Relaxed crystal structures

BaSe3 (P-421m), relaxed in PBE:
{"group": "P-42_1m", "cell": {"a": 7.391, "c": 4.27}, "sites": [["Ba", "2a", 0, 0, 0], ["Se", "2c", 0, 0.5, 0.1746], ["Se", "4e", 0.1922, 0.6922, 0.4862]]}

BaSiOSe2 (P212121), relaxed in PBE:
{"group": "P2_12_12_1", "cell": {"a": 4.856, "b": 9.67, "c": 11.456}, "sites": [["Ba", "4a", 0.9809, 0.5571, 0.7941], ["Si", "4a", 0.4328, 0.3254, 0.9493], ["O", "4a", 0.1004, 0.2853, 0.9654], ["Se", "4a", 0.4962, 0.545, 0.0051], ["Se", "4a", 0.5147, 0.3005, 0.7562]]}

BaSiOSe2 (P21), relaxed in PBE:
{"group": "P2_1", "cell": {"a": 8.874, "b": 5.127, "c": 7.495, "beta": 116.37}, "sites": [["Ba", "2a", 0.2551, 0.005, 0.5398], ["Si", "2a", 0.1112, 0.4414, 0.0155], ["O", "2a", 0.048, 0.1375, 0.0184], ["Se", "2a", 0.3322, 0.5101, 0.3145], ["Se", "2a", 0.1635, 0.4943, 0.7484]]}

BaSiOSe2 (P212121), relaxed in PBE:
{"group": "P2_12_12_1", "cell": {"a": 4.827, "b": 8.709, "c": 12.525}, "sites": [["Ba", "4a", 0.0812, 0.5708, 0.8489], ["Si", "4a", 0.7688, 0.3237, 0.0608], ["O", "4a", 0.0219, 0.3051, 0.9702], ["Se", "4a", 0.6011, 0.5631, 0.0432], ["Se", "4a", 0.4185, 0.2581, 0.7784]]}
